Relaxed structures from a DFT study of Cr on Si's site in GeSi3 (P-4m2)

They can include metastable forms and reference structures, such as a clean host or a free molecule. Learned potentials proposed many of the starting structures, and made any amorphous part.

A periodic cell (CrGe12Si35, charge +2), relaxed in r2SCAN:
48
Lattice="-3.8855 -7.7711 -5.4926 3.8855 -7.7711 5.4926 -7.7711 3.8855 5.4926" pbc="T T T"
Si -3.416 -5.833 -3.727
Si -5.673 -5.839 -2.739
Si -2.122 -7.875 -1.52
Si -2.109 -3.774 -1.496
Si -5.841 -7.776 -1.417
Si -5.821 -3.887 -1.423
Si -1.896 -11.721 -1.323
Ge -3.873 -11.669 0.008
Ge -3.944 -7.8 0.033
Ge -7.77 -3.927 -0.046
Ge -3.942 -3.866 0.029
Ge -11.571 -3.822 0.107
Si -7.912 -1.938 1.308
Si -3.883 -9.74 1.427
Si -0.017 -9.684 1.368
Si -7.781 -5.845 1.381
Si -3.891 -5.832 1.399
Si -0.027 -5.829 1.396
Si -0.069 -1.981 1.355
Si -3.953 -1.919 1.406
Si -1.931 -9.704 2.746
Si -9.741 -5.961 2.683
Si -5.847 -5.831 2.731
Si -1.955 -5.819 2.742
Si -1.987 -1.956 2.749
Si -5.83 -9.715 2.755
Si -5.935 -1.944 2.757
Cr -9.11 -1.94 3.266
Si -5.834 -11.658 4.092
Si -5.826 -7.766 4.094
Si -1.911 -7.762 4.08
Si -5.836 -3.895 4.077
Si -1.937 -3.891 4.094
Si -5.84 0.008 4.069
Si 1.994 -7.704 4.178
Ge -3.865 -7.724 5.448
Ge -7.826 -3.829 5.391
Ge -7.823 -0.065 5.383
Ge 0.013 -7.753 5.499
Ge -3.885 -3.879 5.478
Ge -3.897 -0.016 5.473
Ge -7.68 -7.841 5.599
Si -3.846 -5.815 6.888
Si 0.096 -5.826 6.913
Si -3.879 -1.947 6.893
Si -1.889 -5.825 8.229
Si -5.811 -5.693 8.189
Si -5.822 -1.943 8.222

A periodic cell (CrGe12Si35, charge +2, atomic moments summing to 3.3 μB), relaxed in r2SCAN:
48
Lattice="-3.8855 -7.7711 -5.4926 3.8855 -7.7711 5.4926 -7.7711 3.8855 5.4926" pbc="T T T"
Si -5.843 -5.837 -2.757
Cr -1.968 -5.805 -2.64
Si -1.939 -11.668 -1.39
Si -1.946 -7.899 -1.368
Si -5.832 -7.779 -1.412
Si -5.847 -3.885 -1.406
Si -1.952 -3.724 -1.323
Ge -3.88 -11.65 -0.012
Ge -3.9 -7.786 -0.006
Ge -7.785 -3.895 -0.001
Ge -3.92 -3.894 0.004
Si -0.05 -13.596 1.376
Si -3.894 -9.722 1.423
Si -0.004 -9.71 1.425
Si -7.754 -5.846 1.391
Si -3.88 -5.842 1.408
Si -0.007 -5.838 1.407
Si -7.762 -1.941 1.393
Si -3.884 -1.932 1.406
Si -0.002 -1.944 1.409
Si -5.836 -9.717 2.742
Si -1.95 -9.709 2.748
Si -9.7 -5.863 2.7
Si -5.823 -5.83 2.739
Si -1.939 -5.822 2.744
Si -5.833 -1.95 2.74
Si -1.938 -1.946 2.735
Si -5.828 -11.658 4.084
Si -5.82 -7.767 4.09
Si -1.94 -7.759 4.094
Si 1.944 -7.734 4.113
Si -5.819 -3.889 4.087
Si -1.941 -3.877 4.091
Si -5.819 -0.005 4.08
Ge -3.885 -7.765 5.485
Ge 0.001 -7.773 5.483
Ge -7.755 -7.747 5.478
Ge -7.762 -3.894 5.481
Ge -3.877 -3.878 5.48
Ge -7.749 -0.008 5.481
Ge -3.88 -0.008 5.473
Ge -7.75 3.863 5.478
Si -3.872 -5.811 6.889
Si -0.02 -5.82 6.888
Si -3.885 -1.938 6.896
Si -5.815 -5.787 8.214
Si -1.942 -5.836 8.235
Si -5.825 -1.935 8.22

A periodic cell (CrGe12Si35, charge +2, atomic moments summing to 2.2 μB), relaxed in r2SCAN:
48
Lattice="-3.8855 -7.7711 -5.4926 3.8855 -7.7711 5.4926 -7.7711 3.8855 5.4926" pbc="T T T"
Si -5.845 -5.829 -2.755
Cr -1.946 -5.795 -2.67
Si -1.943 -11.672 -1.395
Si -1.948 -7.865 -1.376
Si -5.832 -7.774 -1.397
Si -5.834 -3.891 -1.395
Si -1.948 -3.755 -1.342
Ge -3.899 -7.782 -0.006
Ge -7.77 -3.884 -0.012
Ge -3.904 -3.877 0.005
Si -0.031 -13.609 1.41
Si -3.895 -9.724 1.425
Si -0.011 -9.716 1.419
Si -7.764 -5.838 1.4
Si -3.884 -5.831 1.411
Si 0.001 -5.83 1.399
Si -7.744 -1.941 1.395
Si -3.881 -1.93 1.42
Si 0.006 -1.939 1.416
Si -5.837 -9.72 2.736
Si -1.948 -9.715 2.741
Si -9.704 -5.86 2.717
Si -5.827 -5.835 2.73
Si -1.934 -5.829 2.723
Si -5.82 -1.94 2.737
Si -1.931 -1.939 2.733
Si -5.83 -11.661 4.102
Si -5.83 -7.769 4.099
Si -1.937 -7.762 4.096
Si 1.943 -7.748 4.102
Si -5.824 -3.887 4.091
Si -1.938 -3.884 4.094
Si -5.826 0 4.09
Ge -7.77 -7.774 5.479
Ge -3.88 -7.768 5.474
Ge 0.002 -7.763 5.478
Ge -7.764 -3.899 5.473
Ge -3.88 -3.891 5.468
Ge 0.001 -3.89 5.476
Ge -7.754 0.01 5.477
Ge -3.885 -0.004 5.471
Si -3.889 -5.823 6.901
Si -0.018 -5.83 6.909
Si -3.888 -1.946 6.902
Si -5.832 -5.786 8.215
Si -1.953 -5.823 8.228
Si -5.83 -1.941 8.22
Ge -3.881 -3.89 10.969

A periodic cell (CrGe12Si35, atomic moments summing to 2.1 μB), relaxed in r2SCAN:
48
Lattice="-3.8855 -7.7711 -5.4926 3.8855 -7.7711 5.4926 -7.7711 3.8855 5.4926" pbc="T T T"
Si -5.837 -5.83 -2.749
Cr -1.933 -5.814 -2.693
Si -1.941 -11.669 -1.407
Si -5.83 -7.769 -1.408
Si -1.952 -7.837 -1.379
Si -5.831 -3.886 -1.41
Si -1.952 -3.807 -1.366
Ge -3.881 -11.655 0
Ge -3.902 -7.781 0.014
Ge -7.772 -3.888 -0.008
Ge -3.902 -3.879 0.018
Ge -0.008 -0.011 -0.003
Si -0.014 -13.601 1.399
Si -3.898 -9.725 1.412
Si 0 -9.72 1.405
Si -7.767 -5.829 1.388
Si -3.883 -5.831 1.404
Si -0.001 -5.829 1.393
Si -7.749 -1.935 1.384
Si -3.883 -1.935 1.412
Si 0.005 -1.937 1.407
Si -1.945 -9.714 2.745
Si -9.707 -5.843 2.73
Si -5.831 -5.825 2.742
Si -1.936 -5.823 2.743
Si -5.837 -9.72 2.756
Si -5.823 -1.94 2.751
Si -1.933 -1.94 2.75
Si -5.836 -11.663 4.091
Si -5.828 -7.769 4.082
Si -1.938 -7.768 4.076
Si 1.933 -7.76 4.093
Si -5.826 -3.886 4.086
Si -1.935 -3.884 4.084
Si -5.83 0.004 4.084
Ge -7.769 -7.762 5.487
Ge -3.88 -7.757 5.48
Ge -0.008 -7.772 5.498
Ge -7.769 -3.896 5.493
Ge -3.88 -3.885 5.486
Ge -7.763 0.01 5.493
Ge -3.886 -0.001 5.486
Si -3.884 -5.824 6.887
Si -0.006 -5.827 6.89
Si -3.885 -1.944 6.888
Si -5.828 -5.809 8.225
Si -1.945 -5.829 8.236
Si -5.831 -1.944 8.228

A periodic cell (CrGe12Si35, atomic moments summing to 3.1 μB), relaxed in r2SCAN:
48
Lattice="-3.8855 -7.7711 -5.4926 3.8855 -7.7711 5.4926 -7.7711 3.8855 5.4926" pbc="T T T"
Si -5.952 -5.829 -2.751
Si -1.954 -11.659 -1.408
Si -5.833 -7.768 -1.403
Si -1.941 -7.773 -1.427
Si -5.844 -3.888 -1.403
Si -1.951 -3.882 -1.415
Ge -0.032 -11.672 0.006
Ge -7.759 -7.77 0.012
Ge -3.874 -7.771 -0.022
Ge -7.75 -3.862 0.03
Ge -3.88 -3.883 -0.018
Si -3.905 -9.715 1.409
Si -0.026 -9.719 1.396
Si -7.737 -5.829 1.418
Si -3.883 -5.83 1.402
Si 0.002 -5.829 1.384
Si -3.812 -1.938 1.404
Si 0.035 -1.938 1.394
Si -0.161 -13.606 1.456
Si -7.609 -1.932 1.465
Cr -9.716 -1.933 2.594
Si -1.96 -9.712 2.738
Si 1.91 -9.718 2.728
Si -9.689 -5.827 2.723
Si -1.931 -5.825 2.727
Si -1.89 -1.937 2.734
Si -5.83 -9.714 2.765
Si -5.805 -5.84 2.771
Si -5.7 -1.942 2.754
Si -5.831 -11.643 4.135
Si -5.827 -7.785 4.133
Si -1.947 -7.763 4.077
Si 1.924 -7.771 4.088
Si -5.806 -3.885 4.1
Si -1.941 -3.884 4.079
Si -5.812 0 4.102
Ge -3.859 -7.781 5.514
Ge -0.014 -7.767 5.488
Ge 3.856 -7.758 5.495
Ge -7.781 -3.89 5.462
Ge -3.873 -3.891 5.501
Ge -0.012 -3.882 5.485
Ge -7.778 0.004 5.462
Si -3.908 -5.829 6.915
Si -0.087 -5.824 6.903
Si -3.882 -1.946 6.91
Si -5.837 -1.944 8.223
Si -1.988 -5.817 8.268

A periodic cell (CrGe12Si35, charge -2, atomic moments summing to 2.2 μB), relaxed in r2SCAN:
48
Lattice="-3.8855 -7.7711 -5.4926 3.8855 -7.7711 5.4926 -7.7711 3.8855 5.4926" pbc="T T T"
Si -5.948 -5.825 -2.749
Si -1.901 -7.722 -1.469
Si -1.922 -3.925 -1.451
Si -1.957 -11.65 -1.426
Si -5.819 -7.763 -1.414
Si -5.84 -3.884 -1.415
Ge -3.89 -11.653 0.009
Ge -0.032 -11.662 0.005
Ge -7.747 -7.769 0.019
Ge -3.844 -7.767 -0.022
Ge -7.747 -3.859 0.043
Ge -3.86 -3.889 -0.019
Si -0.177 -13.599 1.428
Si -3.903 -9.704 1.405
Si -0.022 -9.718 1.399
Si -7.75 -5.829 1.421
Si -3.883 -5.829 1.399
Si 0.004 -5.829 1.383
Si -3.83 -1.948 1.396
Si 0.031 -1.933 1.397
Si -7.672 -1.944 1.515
Cr -9.766 -1.931 2.595
Si -1.954 -9.715 2.739
Si 1.907 -9.734 2.747
Si -9.697 -5.809 2.745
Si -1.927 -5.827 2.733
Si -1.898 -1.932 2.737
Si -5.823 -9.715 2.764
Si -5.804 -5.839 2.768
Si -5.717 -1.943 2.762
Si -5.832 -11.644 4.122
Si -5.825 -7.782 4.119
Si -1.95 -7.769 4.067
Si 1.921 -7.779 4.07
Si -5.801 -3.888 4.096
Si -1.933 -3.882 4.069
Si -5.808 -0.001 4.096
Ge -3.86 -7.796 5.535
Ge -0.013 -7.768 5.498
Ge 3.853 -7.761 5.5
Ge -7.772 -3.895 5.478
Ge -3.863 -3.897 5.51
Ge -7.772 0.01 5.479
Si -3.921 -5.833 6.918
Si -0.093 -5.827 6.906
Si -3.881 -1.948 6.906
Si -5.834 -1.944 8.227
Si -1.993 -5.817 8.271

A periodic cell (CrGe12Si35, charge -2, atomic moments summing to 2.9 μB), relaxed in r2SCAN:
48
Lattice="-3.8855 -7.7711 -5.4926 3.8855 -7.7711 5.4926 -7.7711 3.8855 5.4926" pbc="T T T"
Si -5.866 -5.823 -2.78
Si -1.94 -9.687 -2.723
Si -1.964 -11.645 -1.44
Si -5.815 -7.752 -1.409
Si -1.935 -3.967 -1.431
Si -5.826 -3.898 -1.409
Si -1.949 -7.78 -1.329
Ge -0.048 -11.65 -0.024
Ge -3.89 -7.807 0.038
Ge -0.007 -7.799 0.031
Ge -7.765 -7.748 0.002
Ge -7.747 -3.851 0.017
Ge -3.859 -3.881 -0.007
Ge -0.01 -3.859 -0.011
Si -0.069 -13.553 1.395
Si -3.918 -9.738 1.436
Si 0.008 -9.74 1.411
Si -7.766 -5.805 1.414
Si -3.886 -5.828 1.398
Si 0.019 -5.815 1.373
Si -7.695 -1.886 1.4
Si -3.842 -1.945 1.413
Si 0.033 -1.921 1.399
Si -1.943 -9.721 2.746
Si -1.918 -5.804 2.719
Si 1.933 -5.831 2.743
Cr -9.71 -2.037 2.667
Si -5.777 -1.927 2.724
Si -1.902 -1.928 2.746
Si 1.929 -9.774 2.769
Si -5.846 -9.728 2.782
Si -5.819 -5.825 2.762
Si -1.924 -7.745 4.045
Si -5.845 -11.66 4.13
Si -5.831 -7.77 4.109
Si 1.935 -7.793 4.068
Si -5.845 -3.867 4.086
Si -1.945 -3.875 4.084
Si -5.829 0.003 4.085
Ge -3.838 -7.76 5.468
Ge -0.003 -7.776 5.493
Ge 3.847 -7.747 5.508
Ge -3.899 -3.883 5.497
Ge -0.007 -3.892 5.499
Si -3.912 -5.833 6.896
Si -0.046 -5.835 6.903
Si -3.887 -1.933 6.894
Si -1.977 -5.819 8.25

A periodic cell (CrGe12Si35, charge -4), relaxed in r2SCAN:
48
Lattice="-3.8855 -7.7711 -5.4926 3.8855 -7.7711 5.4926 -7.7711 3.8855 5.4926" pbc="T T T"
Si -1.921 -9.615 -2.704
Si -5.96 -5.831 -2.739
Si -1.875 -7.497 -1.567
Si -1.908 -4.151 -1.558
Si -1.936 -11.611 -1.438
Si -5.804 -7.768 -1.398
Si -5.823 -3.893 -1.409
Ge -3.877 -11.652 0.01
Ge -0.029 -11.661 0.021
Ge -7.747 -7.759 0.032
Ge -3.788 -7.761 -0.047
Ge -0.034 -7.762 -0.026
Ge -3.803 -3.898 -0.05
Ge -0.044 -3.868 -0.024
Ge -0.033 -0.001 0.013
Ge -7.723 -3.834 0.071
Si -0.217 -13.61 1.428
Si -3.911 -9.696 1.403
Si -0.011 -9.713 1.396
Si -7.754 -5.821 1.436
Si -3.887 -5.826 1.391
Si 0.035 -5.815 1.376
Si -3.84 -1.957 1.398
Si 0.049 -1.934 1.403
Si -7.762 -1.941 1.606
Cr -9.838 -1.934 2.449
Si -1.954 -9.724 2.735
Si -1.915 -5.824 2.721
Si -1.906 -1.928 2.737
Si 1.895 -9.811 2.787
Si -5.821 -9.72 2.789
Si -5.796 -5.837 2.784
Si 1.938 -5.823 2.771
Si -5.736 -1.928 2.761
Si 1.941 -7.815 4.046
Si -5.82 -11.65 4.15
Si -5.813 -7.778 4.14
Si -1.946 -7.764 4.057
Si -5.807 -3.876 4.108
Si -1.933 -3.881 4.075
Si -5.821 -0.003 4.118
Ge 0.001 -7.777 5.488
Ge -3.871 -3.909 5.526
Ge -3.839 -7.826 5.554
Si -3.94 -5.851 6.931
Si -0.104 -5.838 6.9
Si -3.88 -1.945 6.92
Si -2.001 -5.816 8.277

A periodic cell (CrGe12Si35, charge -4, atomic moments summing to 3 μB), relaxed in r2SCAN:
48
Lattice="-3.8855 -7.7711 -5.4926 3.8855 -7.7711 5.4926 -7.7711 3.8855 5.4926" pbc="T T T"
Si -5.834 -5.835 -2.818
Cr -1.969 -5.831 -2.779
Si -1.939 -9.687 -2.701
Si -1.964 -11.656 -1.459
Si -1.906 -7.765 -1.393
Si -5.803 -7.746 -1.431
Si -5.805 -3.916 -1.444
Si -1.913 -3.892 -1.397
Ge -0.049 -11.679 -0.021
Ge -7.748 -7.752 0.002
Ge -3.849 -7.797 0.002
Ge 0 -7.808 0.036
Ge -7.72 -3.865 0.008
Ge -3.852 -3.855 0.003
Ge -0.002 -3.83 0.031
Si -0.039 -13.614 1.363
Si -0.007 -9.757 1.417
Si -3.917 -9.728 1.425
Si -7.779 -5.812 1.425
Si -3.884 -5.826 1.389
Si 0.021 -5.816 1.372
Si -7.744 -1.942 1.43
Si -3.875 -1.932 1.443
Si 0.033 -1.894 1.429
Si -1.945 -9.727 2.74
Si -1.911 -5.818 2.714
Si -5.803 -1.925 2.738
Si -1.911 -1.923 2.748
Si -5.835 -9.722 2.779
Si 1.897 -9.742 2.787
Si -5.811 -5.828 2.757
Si -1.94 -7.759 4.047
Si 1.903 -7.776 4.026
Si -5.841 -11.666 4.12
Si -5.834 -7.768 4.106
Si -5.836 -3.871 4.084
Si -1.94 -3.882 4.068
Si -5.839 0.007 4.093
Ge -3.849 -7.789 5.506
Ge -0.007 -7.774 5.501
Ge 3.822 -7.763 5.466
Ge -3.884 -3.894 5.507
Ge 0.002 -3.898 5.501
Si -3.94 -5.843 6.923
Si -0.059 -5.839 6.919
Si -3.881 -1.935 6.903
Si -5.826 -1.942 8.214
Si -1.983 -5.823 8.252

A periodic cell (CrGe12Si35, charge -4, atomic moments summing to 2.5 μB), relaxed in r2SCAN:
48
Lattice="-3.8855 -7.7711 -5.4926 3.8855 -7.7711 5.4926 -7.7711 3.8855 5.4926" pbc="T T T"
Si -5.859 -5.839 -2.796
Si -1.935 -9.618 -2.712
Si -1.97 -11.614 -1.475
Si -5.803 -7.75 -1.413
Si -1.921 -4.006 -1.369
Si -5.811 -3.914 -1.447
Si -1.915 -7.675 -1.338
Ge -0.061 -11.664 -0.036
Ge -3.857 -7.788 0.038
Ge -7.756 -7.747 0.013
Ge -7.721 -3.864 -0.006
Ge -3.866 -3.867 0.016
Ge 0.005 -3.837 0.038
Ge 0.008 -7.801 0.059
Si -0.107 -13.592 1.333
Si -0.006 -9.765 1.409
Si -3.918 -9.736 1.425
Si -7.766 -5.801 1.421
Si -3.89 -5.817 1.407
Si 0.018 -5.813 1.388
Si -7.7 -1.927 1.396
Si -3.864 -1.93 1.436
Si 0.022 -1.89 1.423
Cr -9.751 -1.971 2.624
Si -1.948 -9.722 2.75
Si -1.919 -5.814 2.728
Si 1.918 -9.822 2.774
Si -5.834 -9.724 2.787
Si -5.813 -5.829 2.773
Si -5.788 -1.925 2.751
Si -1.913 -1.926 2.769
Si 1.926 -7.817 4.02
Si -1.925 -7.748 4.043
Si -5.836 -11.663 4.104
Si -5.834 -7.776 4.104
Si -5.841 -3.875 4.084
Si -1.951 -3.888 4.074
Si -5.834 0.009 4.091
Ge -3.837 -7.782 5.481
Ge 0.009 -7.781 5.496
Ge 3.836 -7.769 5.463
Ge -3.897 -3.894 5.516
Ge -0.003 -3.888 5.496
Si -3.921 -5.852 6.908
Si -0.05 -5.84 6.898
Si -3.881 -1.932 6.903
Si -1.974 -5.825 8.247
Si -5.832 -1.94 8.231

A periodic cell (CrGe12Si35, charge -3, atomic moments summing to 1.9 μB), relaxed in r2SCAN:
48
Lattice="-3.8855 -7.7711 -5.4926 3.8855 -7.7711 5.4926 -7.7711 3.8855 5.4926" pbc="T T T"
Si -5.947 -5.833 -2.754
Si -1.903 -7.666 -1.46
Si -1.921 -3.995 -1.451
Si -1.96 -11.634 -1.447
Si -5.812 -7.767 -1.416
Si -5.828 -3.894 -1.43
Ge -3.884 -11.652 0.013
Ge -0.045 -11.662 -0.001
Ge -7.743 -7.763 0.022
Ge -3.839 -7.764 -0.009
Ge -0.009 -7.786 0.006
Ge -7.733 -3.852 0.039
Ge -3.852 -3.885 -0.015
Ge -0.008 -3.864 -0.003
Si -0.201 -13.605 1.39
Si -3.913 -9.708 1.408
Si -0.018 -9.735 1.407
Si -7.742 -5.819 1.419
Si -3.888 -5.822 1.398
Si 0.007 -5.822 1.379
Si -3.824 -1.939 1.401
Si 0.043 -1.921 1.399
Si -7.656 -1.943 1.506
Cr -9.773 -1.944 2.541
Si -1.957 -9.713 2.746
Si -1.927 -5.819 2.731
Si 1.933 -5.826 2.741
Si -1.888 -1.937 2.744
Si 1.912 -9.771 2.766
Si -5.834 -9.716 2.777
Si -9.686 -5.778 2.758
Si -5.801 -5.831 2.783
Si -5.712 -1.939 2.77
Si 1.914 -7.794 4.046
Si -5.829 -11.646 4.123
Si -5.828 -7.782 4.12
Si -1.947 -7.756 4.057
Si -5.813 -3.882 4.104
Si -1.934 -3.885 4.073
Si -5.813 -0.001 4.104
Ge -3.854 -7.797 5.535
Ge -0.009 -7.764 5.498
Ge 3.84 -7.77 5.485
Ge -3.868 -3.905 5.52
Si -3.922 -5.843 6.922
Si -0.097 -5.829 6.904
Si -3.888 -1.945 6.904
Si -1.994 -5.822 8.278

A periodic cell (CrGe12Si35, charge -3, atomic moments summing to 2.7 μB), relaxed in r2SCAN:
48
Lattice="-3.8855 -7.7711 -5.4926 3.8855 -7.7711 5.4926 -7.7711 3.8855 5.4926" pbc="T T T"
Si -5.861 -5.836 -2.801
Cr -1.999 -5.821 -2.818
Si -1.928 -9.646 -2.723
Si -1.964 -11.629 -1.455
Si -5.808 -7.75 -1.419
Si -1.898 -7.712 -1.376
Si -5.809 -3.911 -1.439
Si -1.925 -3.943 -1.357
Ge -3.883 -11.656 0.009
Ge -0.047 -11.66 -0.027
Ge -7.756 -7.759 0.003
Ge -3.853 -7.779 0.009
Ge 0.016 -7.797 0.034
Ge -7.725 -3.874 -0.007
Ge -3.871 -3.857 0.022
Ge 0.006 -3.845 0.038
Si -0.094 -13.602 1.348
Si -3.908 -9.719 1.422
Si -0.002 -9.748 1.409
Si -7.768 -5.816 1.412
Si -3.888 -5.822 1.406
Si 0.016 -5.822 1.396
Si -7.741 -1.954 1.425
Si -3.87 -1.924 1.44
Si 0.03 -1.901 1.422
Si -1.942 -9.724 2.74
Si -1.923 -5.819 2.731
Si -5.803 -1.928 2.739
Si 1.916 -9.79 2.77
Si -5.831 -9.723 2.767
Si -5.818 -5.829 2.759
Si -1.911 -1.926 2.752
Si 1.926 -7.804 4.038
Si -5.834 -11.666 4.103
Si -5.833 -7.774 4.101
Si -1.936 -7.765 4.058
Si -5.824 -3.873 4.084
Si -1.939 -3.881 4.077
Si -5.837 0.002 4.093
Ge -3.854 -7.792 5.497
Ge 0.005 -7.773 5.495
Ge 3.845 -7.771 5.465
Ge -3.883 -3.895 5.507
Si -3.925 -5.847 6.91
Si -0.057 -5.833 6.906
Si -3.884 -1.941 6.901
Si -1.981 -5.828 8.246
Si -5.829 -1.942 8.23

A periodic cell (CrGe12Si35, charge -3, atomic moments summing to 3.3 μB), relaxed in r2SCAN:
48
Lattice="-3.8855 -7.7711 -5.4926 3.8855 -7.7711 5.4926 -7.7711 3.8855 5.4926" pbc="T T T"
Si -5.826 -5.84 -2.811
Si -1.937 -9.679 -2.699
Si -1.961 -11.649 -1.446
Si -1.925 -7.751 -1.387
Si -5.807 -7.748 -1.411
Si -5.802 -3.918 -1.438
Si -1.931 -3.89 -1.377
Ge -0.049 -11.684 -0.014
Ge -7.765 -7.751 -0.002
Ge -3.857 -7.796 0.012
Ge -0.015 -7.803 0.028
Ge -7.724 -3.872 -0.01
Ge -3.864 -3.854 0.013
Ge -0.013 -3.829 0.029
Si -0.021 -13.621 1.367
Si 0 -9.753 1.408
Si -3.913 -9.73 1.422
Si -7.775 -5.81 1.416
Si -3.883 -5.824 1.392
Si 0.023 -5.812 1.368
Si -7.715 -1.948 1.395
Si -3.868 -1.93 1.44
Si 0.038 -1.899 1.427
Si -1.944 -9.727 2.742
Si -1.913 -5.813 2.718
Cr -9.704 -1.93 2.703
Si -5.804 -1.924 2.737
Si -5.841 -9.726 2.776
Si 1.901 -9.744 2.787
Si -5.818 -5.83 2.761
Si -1.91 -1.922 2.753
Si -1.939 -7.755 4.05
Si 1.91 -7.778 4.04
Si -5.842 -11.669 4.119
Si -5.837 -7.773 4.113
Si -5.846 -3.87 4.089
Si -1.942 -3.88 4.079
Si -5.851 0.006 4.096
Ge -3.852 -7.79 5.492
Ge -0.01 -7.774 5.495
Ge 3.828 -7.767 5.469
Ge -3.895 -3.902 5.502
Ge -0.002 -3.897 5.498
Si -3.932 -5.852 6.914
Si -0.043 -5.839 6.91
Si -3.884 -1.939 6.891
Si -1.978 -5.827 8.248
Si -5.831 -1.939 8.224

A periodic cell (CrGe12Si35, charge -1, atomic moments summing to 2.5 μB), relaxed in r2SCAN:
48
Lattice="-3.8855 -7.7711 -5.4926 3.8855 -7.7711 5.4926 -7.7711 3.8855 5.4926" pbc="T T T"
Si -5.943 -5.83 -2.745
Si -1.956 -11.654 -1.415
Si -5.831 -7.768 -1.406
Si -1.938 -7.739 -1.443
Si -5.837 -3.887 -1.41
Si -1.949 -3.922 -1.437
Ge -0.034 -11.669 0.012
Ge -7.76 -7.77 0.019
Ge -3.87 -7.771 -0.014
Ge -7.749 -3.865 0.029
Ge -3.872 -3.881 -0.011
Si -0.157 -13.605 1.442
Si -3.903 -9.709 1.404
Si -0.017 -9.715 1.388
Si -7.744 -5.825 1.412
Si -3.882 -5.829 1.394
Si 0.004 -5.827 1.378
Si -3.816 -1.943 1.4
Si 0.038 -1.94 1.39
Si -7.614 -1.936 1.457
Cr -9.716 -1.939 2.579
Si -1.953 -9.712 2.741
Si 1.909 -9.73 2.745
Si -9.692 -5.816 2.741
Si -1.93 -5.823 2.732
Si 1.93 -5.829 2.74
Si -1.891 -1.937 2.741
Si -5.829 -9.715 2.771
Si -5.808 -5.837 2.77
Si -5.705 -1.939 2.761
Si -5.836 -11.645 4.13
Si -5.829 -7.781 4.127
Si -1.944 -7.763 4.074
Si 1.922 -7.775 4.078
Si -5.808 -3.884 4.097
Si -1.94 -3.883 4.078
Si -5.816 0 4.101
Ge -3.86 -7.78 5.518
Ge -0.012 -7.768 5.5
Ge 3.85 -7.763 5.504
Ge -7.784 -3.89 5.47
Ge -3.874 -3.891 5.51
Ge -0.012 -3.883 5.499
Ge -7.785 0.009 5.471
Si -3.912 -5.831 6.912
Si -0.081 -5.825 6.901
Si -3.885 -1.945 6.908
Si -1.989 -5.819 8.271

A periodic cell (CrGe12Si35, charge +1, atomic moments summing to 2.7 μB), relaxed in r2SCAN:
48
Lattice="-3.8855 -7.7711 -5.4926 3.8855 -7.7711 5.4926 -7.7711 3.8855 5.4926" pbc="T T T"
Si -5.825 -5.829 -2.747
Cr -1.926 -5.816 -2.602
Si -1.924 -11.685 -1.383
Si -1.934 -7.911 -1.361
Si -5.816 -7.771 -1.399
Si -5.825 -3.888 -1.39
Si -1.938 -3.736 -1.346
Ge -3.873 -11.659 -0.004
Ge -7.755 -7.776 -0.009
Ge -3.884 -7.786 0.007
Ge -11.636 -3.887 -0.001
Ge -7.763 -3.886 0.007
Ge -3.888 -3.876 0.014
Si 0.016 -13.602 1.435
Si -3.879 -9.735 1.425
Si 0.004 -9.723 1.423
Si -7.743 -5.84 1.4
Si -3.869 -5.834 1.412
Si 0.007 -5.831 1.402
Si -7.759 -1.94 1.421
Si -3.869 -1.925 1.428
Si 0.017 -1.933 1.417
Si -9.688 -5.878 2.716
Si -5.812 -5.833 2.749
Si -1.926 -5.83 2.745
Si -1.918 -1.942 2.749
Si -5.821 -9.719 2.752
Si -1.936 -9.713 2.756
Si -5.812 -1.944 2.753
Si -5.815 -11.661 4.1
Si -5.813 -7.776 4.097
Si -1.929 -7.768 4.097
Si 1.956 -7.743 4.11
Si -5.808 -3.891 4.092
Si -1.925 -3.888 4.089
Si -5.812 0.004 4.093
Ge -7.749 -7.769 5.496
Ge -3.871 -7.769 5.494
Ge 0.012 -7.77 5.492
Ge -7.75 -3.898 5.487
Ge -3.865 -3.886 5.483
Ge -7.748 0.008 5.487
Si -3.865 -5.822 6.893
Si 0.002 -5.829 6.905
Si -3.867 -1.948 6.894
Si -5.811 -5.778 8.212
Si -1.933 -5.828 8.242
Si -5.813 -1.942 8.219

A periodic cell (CrGe12Si35, charge +2), relaxed in r2SCAN:
48
Lattice="-3.8855 -7.7711 -5.4926 3.8855 -7.7711 5.4926 -7.7711 3.8855 5.4926" pbc="T T T"
Si -5.889 -5.971 -2.799
Si -1.998 -11.644 -1.455
Si -5.753 -3.917 -1.465
Si -1.985 -3.894 -1.467
Si -5.845 -7.838 -1.357
Si -1.949 -7.836 -1.378
Ge -7.75 -3.938 -0.062
Ge -3.89 -7.785 0.009
Ge -3.869 -3.894 -0.003
Ge 0.002 -15.125 0.286
Si -7.684 -1.972 1.338
Si -3.879 -9.734 1.4
Si -7.769 -5.839 1.387
Si -3.873 -5.837 1.39
Si -0.005 -5.848 1.41
Si -3.879 -1.943 1.398
Si -0.036 -1.839 1.376
Si 0.024 -9.781 1.498
Cr -0.004 -12.923 1.838
Si -5.823 -9.72 2.742
Si -9.736 -5.814 2.689
Si -5.82 -5.8 2.713
Si -1.941 -5.836 2.744
Si -9.644 -2.069 2.664
Si -1.945 -1.957 2.738
Si -1.956 -9.717 2.759
Si 1.988 -9.662 2.817
Si -5.805 -1.944 2.759
Si -5.758 -7.755 4.029
Si -1.943 -7.769 4.093
Si -5.817 -3.894 4.085
Si -1.951 -3.898 4.083
Si -5.837 0.008 4.086
Si -5.892 -11.589 4.175
Si 1.996 -7.688 4.207
Ge -7.752 -7.775 5.323
Ge -3.879 -7.762 5.504
Ge -0.013 -7.77 5.502
Ge -7.756 -3.942 5.484
Ge -3.884 -3.893 5.494
Ge -0.013 -3.888 5.485
Ge -7.785 -0.006 5.464
Ge -3.915 -0.02 5.513
Si -3.893 -5.823 6.907
Si -0.081 -5.82 6.895
Si -3.885 -1.965 6.903
Si -5.826 -1.951 8.236
Si -2.001 -5.781 8.307
